Relaxed crystal structures

FeVO3 (Pna21), relaxed in r2SCAN+U:
{"group": "Pna2_1", "cell": {"a": 5.104, "b": 5.158, "c": 7.477}, "sites": [["Fe", "4a", 0.0344, 0.0096, 0], ["V", "4a", 0.0024, 0.5065, 0.2672], ["O", "4a", 0.0652, 0.6067, 0.5265], ["O", "4a", 0.1641, 0.1612, 0.721], ["O", "4a", 0.2218, 0.1813, 0.3382]]}

FeTcO3 (Pna21), relaxed in r2SCAN+U:
{"group": "Pna2_1", "cell": {"a": 5.288, "b": 5.257, "c": 7.585}, "sites": [["Fe", "4a", 0.0369, 0.007, 0], ["Tc", "4a", 0.0072, 0.5014, 0.2624], ["O", "4a", 0.0842, 0.6183, 0.5154], ["O", "4a", 0.1648, 0.1685, 0.7041], ["O", "4a", 0.1941, 0.1805, 0.3326]]}

FeTcO3 (Pnma), relaxed in r2SCAN+U:
{"group": "Pnma", "cell": {"a": 5.279, "b": 7.592, "c": 5.262}, "sites": [["Fe", "4c", 0.0366, 0.25, 0.508], ["Tc", "4a", 0, 0, 0], ["O", "4c", 0.4161, 0.25, 0.6177], ["O", "8d", 0.1787, 0.5639, 0.674]]}

FeMoO3 (Pnma), relaxed in r2SCAN+U:
{"group": "Pnma", "cell": {"a": 5.291, "b": 7.771, "c": 5.306}, "sites": [["Fe", "4c", 0.027, 0.25, 0.5166], ["Mo", "4a", 0, 0, 0], ["O", "4c", 0.409, 0.25, 0.6145], ["O", "8d", 0.1783, 0.5653, 0.6676]]}

FeRuO3 (Pc), relaxed in r2SCAN+U:
{"group": "Pc", "cell": {"a": 5.162, "b": 5.241, "c": 9.037, "beta": 124.37}, "sites": [["Fe", "2a", 0, 0.2186, 0], ["Fe", "2a", 0.4953, 0.2753, 0.5065], ["Ru", "2a", 0.2741, 0.2829, 0.7777], ["Ru", "2a", 0.7757, 0.2241, 0.2781], ["O", "2a", 0.0711, 0.3656, 0.2219], ["O", "2a", 0.1648, 0.1442, 0.5335], ["O", "2a", 0.3886, 0.3553, 0.0313], ["O", "2a", 0.5699, 0.0147, 0.3777], ["O", "2a", 0.6777, 0.4834, 0.8747], ["O", "2a", 0.864, 0.137, 0.7277]]}

PbFeO3 (Pnma), relaxed in r2SCAN+U:
{"group": "Pnma", "cell": {"a": 5.604, "b": 7.795, "c": 5.451}, "sites": [["Pb", "4c", 0.046, 0.25, 0.4896], ["Fe", "4a", 0, 0, 0], ["O", "4c", 0.4673, 0.25, 0.5961], ["O", "8d", 0.2016, 0.5485, 0.6991]]}

FeTcO3 (P-1), relaxed in r2SCAN+U:
{"group": "P-1", "cell": {"a": 4.946, "b": 4.98, "c": 5.672, "alpha": 65.74, "beta": 64.75, "gamma": 63.44}, "sites": [["Fe", "2i", 0.1396, 0.1467, 0.067], ["Tc", "2i", 0.3549, 0.3553, 0.4785], ["O", "2i", 0.0624, 0.4411, 0.2745], ["O", "2i", 0.2641, 0.9417, 0.7174], ["O", "2i", 0.4573, 0.7439, 0.2304]]}
